Relaxed structures from a DFT study of a vacancy of O next to a vacancy of O in Al2O3 (R-3c)

They can include metastable forms, forms that only their symmetry keeps from distorting, and reference structures, such as a clean host or a free molecule. Many lattices were held, and may come from another functional. Learned potentials proposed many of the starting structures, and made any amorphous part.

A supercell with the defect (76 Al and 112 O atoms, charge +1, net moment 1 μB), relaxed in HSE06:
188
Lattice="4.7596 10.9917 -4.3321 7.1393 -9.6178 -4.3321 -11.8989 -1.374 -4.3321" pbc="T T T"
Al 0 0.001 -11.096
Al 0.004 -2.754 -10.593
Al -2.378 1.376 -10.587
Al 2.385 1.38 -10.593
O -3.123 -2.887 -9.768
O 4.037 -1.266 -9.75
O 1.467 -0.008 -9.758
O -3.106 -5.388 -9.747
O -0.926 -4.115 -9.741
O 1.651 -2.862 -9.747
O -0.74 -1.25 -9.729
O -3.276 -0.001 -9.722
O 6.219 -0.002 -9.75
O -0.729 1.252 -9.725
O 4.032 1.261 -9.747
O -3.107 2.856 -9.741
O 1.65 2.857 -9.743
O -0.924 4.12 -9.743
O -3.11 5.381 -9.746
Al -2.415 -1.436 -8.97
Al -4.759 -5.494 -8.904
Al 0.003 -5.493 -8.905
Al 2.398 -1.387 -8.907
Al 7.139 -1.38 -8.912
Al -4.759 2.749 -8.905
Al 0.002 2.756 -8.899
Al 4.757 2.751 -8.904
Al -2.381 6.868 -8.909
Al 0.071 0.006 -8.476
Al -4.759 -8.238 -8.417
Al -2.379 -4.132 -8.427
Al 2.376 -4.125 -8.424
Al -4.761 0.004 -8.423
Al 4.759 0.002 -8.422
Al 9.517 -0.002 -8.428
Al -2.38 4.118 -8.423
Al 2.381 4.124 -8.42
Al -4.757 8.241 -8.425
O -3.84 -9.615 -7.579
O -6.409 -8.359 -7.574
O -1.657 -8.352 -7.579
O -4.03 -6.754 -7.576
O 0.729 -6.756 -7.582
O -6.215 -5.493 -7.578
O -1.456 -5.488 -7.579
O 3.306 -5.503 -7.588
O -4.024 -4.229 -7.583
O 0.724 -4.227 -7.583
O 5.485 -4.229 -7.581
O -6.409 -2.634 -7.584
O -1.655 -2.572 -7.6
O 3.103 -2.637 -7.583
O 7.865 -2.637 -7.591
O -3.83 -1.375 -7.607
O 0.916 -1.365 -7.586
O 5.68 -1.375 -7.585
O 10.441 -1.371 -7.577
O -6.411 -0.113 -7.583
O 3.107 -0.114 -7.584
O 7.87 -0.111 -7.58
O -4.026 1.474 -7.568
O 0.724 1.476 -7.575
O 5.488 1.487 -7.584
O 10.247 1.485 -7.579
O -6.212 2.742 -7.58
O -1.455 2.733 -7.575
O 3.302 2.748 -7.58
O 8.064 2.744 -7.577
O -4.024 3.998 -7.57
O 0.727 4.005 -7.578
O 5.49 4.009 -7.581
O -6.411 5.606 -7.579
O -1.65 5.605 -7.584
O 3.109 5.611 -7.583
O -3.837 6.867 -7.581
O 0.924 6.872 -7.585
O -6.414 8.13 -7.578
O -1.65 8.134 -7.586
O -4.033 9.731 -7.582
Al 9.515 -2.757 -6.75
Al -7.141 -6.867 -6.737
Al -2.382 -6.864 -6.733
Al 2.375 -6.864 -6.736
Al -4.762 -2.751 -6.746
Al -0.003 -2.736 -6.74
Al 4.755 -2.748 -6.739
Al -2.359 1.35 -6.741
Al -7.141 1.37 -6.743
Al 2.386 1.374 -6.733
Al 7.134 1.372 -6.744
Al -4.758 5.49 -6.741
Al 0.001 5.498 -6.741
Al 4.76 5.496 -6.739
Al -2.385 9.612 -6.736
Al -4.761 -5.497 -6.256
Al -0.001 -5.49 -6.256
Al -7.146 -1.374 -6.264
Al 2.382 -1.37 -6.254
Al 7.122 -1.381 -6.273
Al -2.403 -1.348 -6.254
Al -9.515 2.748 -6.258
Al -4.757 2.736 -6.257
Al 4.761 2.75 -6.257
Al 0.002 2.751 -6.25
Al -2.378 6.864 -6.263
Al 2.381 6.867 -6.259
Al 7.139 6.87 -6.257
Al 2.38 -9.619 -6.233
Al 4.763 -5.487 -6.246
O 4.032 -9.728 -5.417
O 1.655 -8.129 -5.418
O 6.409 -8.133 -5.416
O -0.923 -6.867 -5.415
O 3.838 -6.872 -5.419
O -3.11 -5.605 -5.413
O 1.651 -5.606 -5.417
O 6.413 -5.606 -5.406
O -5.486 -4.005 -5.419
O -0.736 -3.998 -5.426
O 4.027 -4.008 -5.415
O -8.062 -2.748 -5.416
O -3.305 -2.733 -5.421
O 1.452 -2.742 -5.417
O 6.214 -2.75 -5.417
O -10.248 -1.487 -5.412
O -5.483 -1.476 -5.422
O -0.734 -1.473 -5.429
O 4.032 -1.485 -5.417
O -7.866 0.114 -5.413
O 1.651 0.113 -5.413
O 6.417 0.114 -5.421
O -10.44 1.374 -5.412
O -5.675 1.365 -5.411
O -0.929 1.375 -5.389
O 3.838 1.375 -5.416
O -7.863 2.637 -5.414
O -3.105 2.573 -5.396
O 1.65 2.634 -5.413
O 6.42 2.632 -5.415
O -5.484 4.227 -5.414
O -0.736 4.229 -5.413
O 4.033 4.233 -5.414
O -3.303 5.489 -5.418
O 1.455 5.493 -5.418
O 6.218 5.496 -5.413
O -0.729 6.754 -5.42
O 4.03 6.758 -5.416
O 1.649 8.359 -5.423
O 6.409 8.357 -5.416
O 3.834 9.622 -5.42
Al 4.761 -8.242 -4.569
Al -2.38 -4.118 -4.574
Al 2.377 -4.119 -4.572
Al -9.519 -0.002 -4.574
Al 0.002 -0.004 -4.574
Al 4.761 0.001 -4.577
Al -2.381 4.132 -4.569
Al 2.381 4.122 -4.574
Al 4.758 8.242 -4.577
Al -4.829 -0.006 -4.522
Al 2.381 -6.868 -4.087
Al -4.762 -2.755 -4.097
Al 0 -2.75 -4.092
Al 4.758 -2.748 -4.091
Al -7.157 1.386 -4.089
Al 2.378 1.373 -4.088
Al -0.001 5.494 -4.093
Al 4.762 5.493 -4.092
Al -2.345 1.435 -4.027
O 0.921 -4.122 -3.252
O -1.653 -2.856 -3.256
O 3.106 -2.859 -3.25
O -4.03 -1.252 -3.271
O -1.484 0.001 -3.274
O -4.019 1.25 -3.267
O 3.109 -5.384 -3.249
O 0.719 -1.258 -3.249
O -6.226 0.008 -3.239
O 3.301 0 -3.249
O 0.722 1.261 -3.244
O -1.637 2.886 -3.229
O 3.107 2.859 -3.248
O 0.925 4.124 -3.248
O 3.112 5.382 -3.249
Al -2.381 -1.376 -2.41
Al 2.378 -1.375 -2.408
Al 0.017 2.755 -2.392
Al 0.006 0.002 -1.921
